Relaxed surfaces of NiZn2 (P-62m)

Miller indices refer to the conventional cell with roughly a = 7.0 Å, c = 2.6 Å. A slab's termination, or an adsorbate's site, needn't be the most stable one. Unless it was free, the lattice is the bulk crystal's, which may come from another functional.

A (11-20) slab (18 Ni and 36 Zn atoms), relaxed in r2SCAN with the first 24 atoms held:
54
Lattice="2.5919 0 0 0 24.3967 0 0 0 24.1915" pbc="T T F"
Zn 0 1.829 10.159
Zn 0 10.369 10.159
Zn 0 14.028 10.159
Zn 0 22.567 10.159
Zn 0 6.099 10.511
Zn 0 18.297 10.511
Zn 1.296 3.848 11.324
Zn 1.296 8.35 11.324
Zn 1.296 16.047 11.324
Zn 1.296 20.548 11.324
Zn 1.296 0 11.702
Zn 1.296 12.198 11.702
Ni 0 2.033 12.624
Ni 1.296 6.099 12.624
Ni 0 10.165 12.624
Ni 0 14.231 12.624
Ni 1.296 18.297 12.624
Ni 0 22.364 12.624
Zn 0 4.27 13.68
Zn 0 7.929 13.68
Zn 0 16.468 13.68
Zn 0 20.127 13.68
Zn 0 0 14.033
Zn 0 12.198 14.033
Zn 0 0 7.1
Zn 0 12.198 7.1
Zn 1.296 2.347 7.819
Zn 1.296 9.851 7.819
Zn 1.296 14.545 7.819
Zn 1.296 22.05 7.819
Zn 1.296 6.099 8.249
Zn 1.296 18.297 8.249
Ni 0 4.087 9.032
Ni 0 8.112 9.032
Ni 0 16.285 9.032
Ni 0 20.31 9.032
Ni 1.296 0 9.164
Ni 1.296 12.198 9.164
Zn 1.296 2.087 14.678
Zn 1.296 10.111 14.678
Zn 1.296 14.286 14.678
Zn 1.296 22.309 14.678
Zn 0 6.099 15.747
Zn 0 18.297 15.747
Ni 1.296 4.045 15.943
Ni 1.296 8.154 15.943
Ni 1.296 16.243 15.943
Ni 1.296 20.352 15.943
Ni 1.296 0 16.241
Ni 1.296 12.198 16.241
Zn 0 2.054 16.934
Zn 0 10.144 16.934
Zn 0 14.252 16.934
Zn 0 22.343 16.934

A (11-21) slab (15 Ni and 30 Zn atoms), relaxed in r2SCAN with the first 13 atoms held:
45
Lattice="7.5045 0 0 -2.4094 7.1072 0 0 0 23.3734" pbc="T T F"
Zn 2.782 3.88 9.913
Ni 1.343 1.873 10.121
Ni 5.095 0.128 11.165
Ni -1.514 4.867 11.165
Zn 4.677 2.661 11.438
Zn 1.018 5.284 11.438
Zn 0.123 0.172 11.662
Zn 2.782 0.74 11.791
Zn -0.192 2.872 11.791
Zn 3.677 5.129 12
Ni 2.238 3.122 12.209
Ni 5.99 1.377 13.252
Ni -0.619 6.115 13.252
Zn 2.859 0.172 7.261
Ni 4.271 2.361 7.313
Zn -0.755 2.763 7.261
Ni 0.865 4.803 7.313
Zn 5.556 0.269 7.413
Zn -1.529 5.348 7.413
Zn 1.829 2.551 7.457
Zn 3.338 4.656 7.485
Ni 0.45 0.627 7.998
Ni 5.115 3.69 9.098
Ni 1.853 6.029 9.098
Zn 3.736 1.388 9.425
Zn 0.115 3.984 9.425
Zn 4.339 6.052 9.528
Zn 6.382 1.582 9.647
Zn -0.551 6.552 9.647
Zn 5.594 3.943 13.523
Zn 1.938 6.564 13.523
Zn 1.028 1.434 13.73
Zn 3.714 2.008 13.919
Zn 0.709 4.163 13.919
Zn 4.59 6.403 14.036
Ni 3.12 4.352 14.363
Ni 2.682 0.241 15.271
Ni -0.633 2.618 15.271
Zn 5.269 0.715 15.758
Zn 1.919 2.677 15.825
Zn -1.014 5.219 15.758
Zn 4.673 3.291 16.04
Zn 1.616 5.483 16.04
Zn 0.396 0.552 16.219
Ni 4.041 5.637 16.187

A (10-11) slab (30 Ni and 60 Zn atoms), relaxed in r2SCAN with the first 32 atoms held:
90
Lattice="7.5045 0 0 0.8952 12.4385 0 0 0 25.9073" pbc="T T F"
Zn 3.773 0.809 11.045
Ni 1.79 4.939 10.966
Zn 7.973 7.028 11.045
Ni 5.99 11.158 10.966
Zn 6.408 0.889 11.449
Zn 3.103 7.108 11.449
Zn 0.799 2.817 11.761
Zn 4.999 9.036 11.761
Zn 3.458 3.309 12.073
Zn 7.658 9.528 12.073
Zn 4.999 5.448 12.476
Zn 1.694 11.667 12.476
Ni 5.99 3.183 12.556
Ni 2.686 9.402 12.556
Ni 2.238 1.189 12.954
Zn 7.658 5.113 12.954
Ni 6.438 7.408 12.954
Zn 4.353 11.332 12.954
Zn 4.668 1.284 13.431
Ni 2.686 5.415 13.351
Zn 1.363 7.504 13.431
Ni 6.885 11.634 13.351
Zn 7.303 1.365 13.834
Zn 3.999 7.584 13.834
Zn 1.694 3.293 14.146
Zn 5.894 9.512 14.146
Zn 4.353 3.785 14.459
Zn 1.048 10.004 14.459
Ni 6.885 3.659 14.942
Zn 5.894 5.923 14.862
Ni 3.581 9.878 14.942
Zn 2.59 12.143 14.862
Zn 6.455 1.768 7.055
Zn 1.661 2.319 7.4
Zn 5.944 8.547 7.501
Zn 3.215 4.486 7.618
Zn 7.386 10.757 7.619
Ni 4.227 2.299 7.986
Zn 5.865 4.169 8.044
Ni 0.882 8.559 8.117
Zn 2.514 10.473 8.133
Ni 0.453 0.256 8.217
Ni 4.735 6.381 8.275
Zn 7.162 6.433 8.341
Zn 2.911 0.254 8.38
Ni 0.956 4.426 8.688
Ni 5.095 10.613 8.701
Zn 2.21 6.579 8.89
Zn 5.445 0.343 8.974
Zn 3.914 8.506 9.088
Zn 7.374 2.346 9.396
Zn 2.56 2.79 9.757
Zn 6.735 9.046 9.818
Zn 4.079 4.943 10.095
Zn 8.281 11.191 10.081
Ni 5.11 2.699 10.243
Ni 1.825 8.927 10.256
Ni 1.348 0.693 10.544
Zn 6.741 4.668 10.53
Ni 5.521 6.946 10.507
Zn 3.454 10.853 10.568
Ni 3.129 1.69 15.386
Zn 1.056 5.579 15.354
Ni 7.353 7.863 15.368
Zn 5.239 11.85 15.369
Ni 3.571 5.855 15.673
Ni 7.776 12.099 15.656
Zn 5.589 1.766 15.804
Zn 2.283 7.989 15.83
Zn 0.715 1.83 16.115
Zn 4.938 8.07 16.117
Zn 6.829 10.02 16.514
Zn 2.721 3.875 16.806
Zn 2.029 10.478 16.924
Zn 5.294 4.242 17.023
Ni 0.31 4.068 17.223
Ni 4.5 10.297 17.208
Zn 6.845 6.304 17.53
Zn 2.64 0.049 17.581
Ni 4.036 2.025 17.623
Ni 0.714 8.346 17.695
Zn 1.91 6.142 17.78
Ni 4.415 6.461 17.814
Ni 0.191 0.14 17.898
Zn 6.132 12.283 17.862
Zn 6.442 2.22 18.27
Zn 3.147 8.493 18.305
Zn 1.567 2.214 18.433
Zn 5.83 8.525 18.486
Zn 7.809 10.442 18.863

A (10-10) slab (9 Ni and 18 Zn atoms), relaxed in r2SCAN with the first 12 atoms held:
27
Lattice="2.5919 0 0 0 7.0427 0 0 0 32.0739" pbc="T T F"
Zn 0 5.986 12.886
Ni 0 3.521 13.089
Zn 1.296 1.3 13.307
Zn 1.296 4.821 14.904
Ni 0 0 15.122
Zn 0 2.465 15.326
Zn 1.296 0.922 17.155
Ni 1.296 3.521 17.155
Zn 0 5.634 17.155
Zn 0 2.465 18.985
Ni 0 0 19.188
Zn 1.296 4.821 19.406
Ni 0 6.947 7.115
Zn 1.296 4.884 7.328
Zn 1.296 1.729 8.135
Ni 0 3.643 9.004
Zn 0 6.204 9.324
Zn 0 2.123 10.93
Ni 1.296 0.064 11.143
Zn 1.296 4.458 11.053
Zn 1.296 1.297 20.998
Ni 0 3.507 21.208
Zn 0 6.002 21.424
Ni 1.296 0.049 23.238
Zn 1.296 4.396 23.186
Zn 0 2.106 23.344
Zn 0 5.961 24.896

A (30-32) slab (30 Ni and 60 Zn atoms), relaxed in r2SCAN:
90
Lattice="7.0427 0 0 0 14.4659 0 0 0 24.0496" pbc="T T F"
Zn 4.573 3.57 7.045
Zn 5.026 12.878 7.028
Zn 5.75 1.171 7.127
Zn 6.103 5.809 7.173
Zn 4.56 8.005 7.186
Zn 5.604 10.354 7.249
Ni 3.646 5.807 7.422
Ni 6.93 8.281 7.436
Ni 6.948 3.403 7.489
Zn 1.189 1.365 7.816
Zn 1.072 11.441 7.786
Zn 1.417 6.465 8.044
Zn 2.23 9.074 8.038
Zn 2.569 13.642 7.993
Zn 2.245 3.866 8.118
Ni 0.011 13.703 8.098
Ni 3.519 1.703 8.316
Ni 3.528 11.354 8.253
Zn 4.879 14.322 9.175
Zn 5.683 2.549 9.326
Ni 0.026 9.723 9.302
Ni 0.044 4.847 9.384
Zn 4.611 4.988 9.408
Zn 6.118 7.201 9.435
Ni 3.503 7.265 9.364
Zn 5.763 11.843 9.434
Zn 4.55 9.469 9.51
Zn 1.075 12.804 10.111
Ni 7.021 0.574 10.216
Zn 1.081 2.767 10.217
Zn 2.565 0.592 10.303
Zn 2.232 10.498 10.274
Ni 3.497 3.073 10.447
Zn 2.23 5.304 10.43
Zn 1.399 7.949 10.419
Ni 3.529 12.707 10.406
Zn 4.915 1.286 11.411
Zn 5.766 3.997 11.439
Ni 0.024 6.21 11.542
Zn 4.61 6.519 11.542
Zn 6.124 8.705 11.526
Ni 0 11.074 11.504
Ni 3.504 8.699 11.644
Zn 5.738 13.251 11.6
Zn 4.573 10.915 11.73
Zn 1.051 14.267 12.32
Ni 7.025 2.017 12.406
Zn 2.217 11.931 12.45
Zn 2.603 2.011 12.524
Zn 1.089 4.197 12.508
Ni 3.546 4.506 12.508
Ni 3.521 14.108 12.546
Zn 2.245 6.719 12.61
Zn 1.394 9.43 12.639
Zn 4.92 2.767 13.631
Zn 5.751 5.412 13.619
Ni 7.018 7.643 13.603
Ni 0.008 12.475 13.643
Zn 6.086 10.124 13.747
Zn 5.753 0.218 13.776
Zn 4.602 7.949 13.833
Ni 3.5 10.142 13.834
Zn 4.597 12.378 13.938
Zn 1.029 1.247 14.54
Zn 2.597 3.515 14.614
Zn 1.09 5.728 14.642
Zn 2.242 13.339 14.616
Ni 3.547 0.993 14.747
Ni 7.024 3.451 14.686
Ni 3.565 5.869 14.665
Zn 2.162 8.167 14.724
Zn 1.358 10.86 14.875
Ni 7.04 9.013 15.734
Ni 0.007 13.828 15.797
Zn 5.767 6.85 15.932
Zn 5.751 1.642 16.012
Zn 4.939 4.251 16.005
Ni 3.532 11.479 15.952
Zn 6.091 11.54 16.057
Zn 4.71 9.351 16.234
Zn 4.594 13.741 16.264
Ni 3.409 2.435 16.613
Ni 0.125 4.909 16.627
Ni 3.426 7.313 16.561
Zn 2.082 0.362 16.8
Zn 1.038 2.711 16.863
Zn 2.581 4.907 16.877
Zn 2.229 9.545 16.923
Zn 1.051 7.146 17.004
Zn 1.504 12.304 17.022

A (21-30) slab (15 Ni and 30 Zn atoms), relaxed in r2SCAN with the first 15 atoms held:
45
Lattice="2.5919 0 0 0 18.6333 0 0 0 24.7379" pbc="T T F"
Zn 0 5.058 10.678
Zn 1.296 10.853 10.75
Ni 0 17.302 10.832
Ni 1.296 13.309 11.601
Zn 0 0.932 11.831
Zn 1.296 7.146 11.848
Zn 1.296 3.296 12.204
Zn 0 15.306 12.292
Ni 0 9.317 12.369
Zn 0 11.713 12.983
Ni 0 5.324 13.137
Zn 1.296 17.508 13.055
Ni 1.296 1.331 13.906
Zn 0 7.586 14.137
Zn 1.296 13.801 14.153
Ni 1.296 0.119 7.191
Zn 0 6.396 7.293
Zn 1.296 12.447 7.329
Zn 0 2.109 7.593
Zn 1.296 8.741 7.566
Ni 0 14.509 7.871
Zn 0 16.943 8.161
Zn 1.296 4.243 8.422
Ni 0 10.642 8.466
Ni 1.296 6.662 9.348
Zn 1.296 0.475 9.559
Zn 0 12.871 9.599
Zn 1.296 15.319 9.876
Zn 0 8.663 9.992
Ni 0 2.673 10.058
Zn 1.296 9.941 14.523
Zn 0 3.273 14.614
Ni 0 15.945 14.686
Zn 0 18.404 15.243
Zn 1.296 5.53 15.299
Ni 0 11.976 15.367
Ni 1.296 8.042 16.239
Zn 0 14.287 16.559
Zn 1.296 16.606 16.835
Zn 1.296 1.943 16.888
Ni 0 4.059 16.872
Zn 0 9.937 17.055
Zn 0 6.416 17.504
Zn 1.296 12.184 17.462
Ni 0 18.586 17.552

A (20-21) slab (18 Ni and 36 Zn atoms), relaxed in r2SCAN with the first 20 atoms held:
54
Lattice="7.0427 0 0 3.5214 8.0045 0 0 0 25.3595" pbc="T T F"
Zn 5.743 5.912 10.47
Zn 4.93 3.357 10.94
Zn 5.743 0.803 11.41
Ni 3.521 6.585 11.598
Zn 8.099 6.43 11.73
Zn 2.599 4.196 11.927
Ni 7.043 4.196 11.927
Zn 1.056 1.963 12.125
Ni 3.521 1.808 12.257
Zn 5.743 7.59 12.445
Zn 4.93 5.036 12.915
Zn 5.743 2.481 13.385
Ni 7.043 0.259 13.573
Zn 4.578 0.104 13.705
Zn 2.599 5.875 13.902
Ni 7.043 5.875 13.902
Zn 8.099 3.642 14.1
Ni 3.521 3.487 14.232
Zn 2.222 1.264 14.42
Zn 4.93 6.714 14.89
Zn 8.562 7.808 7.058
Zn 9.09 5.326 7.468
Zn 8.077 2.923 7.645
Zn 2.582 0.784 7.854
Ni 3.377 3.338 7.906
Zn 4.576 6.553 7.943
Ni 7.066 0.784 8.048
Zn 5.736 4.22 8.426
Ni 7.029 6.486 8.393
Zn 4.925 1.69 8.792
Zn 9.296 7.111 9.471
Ni 3.542 4.973 9.616
Zn 8.078 4.684 9.749
Ni 7.017 2.486 9.886
Zn 2.587 2.451 10.004
Zn 1.085 0.227 10.13
Ni 3.553 0.144 10.3
Zn 5.748 4.17 15.346
Ni 7.094 1.908 15.554
Zn 4.606 1.838 15.656
Zn 9.635 7.608 15.803
Ni 7.001 7.591 15.953
Zn 8.083 5.389 16.057
Ni 3.554 5.101 16.184
Zn 2.264 2.912 16.454
Zn 1.425 0.488 17.101
Ni 7.069 3.585 17.36
Zn 5.749 5.871 17.396
Ni 3.641 1.258 17.745
Zn 4.63 3.512 17.825
Zn 6.105 1.264 17.901
Ni 3.415 6.776 17.89
Zn 8.089 7.09 18.169
Zn 2.146 4.717 18.26
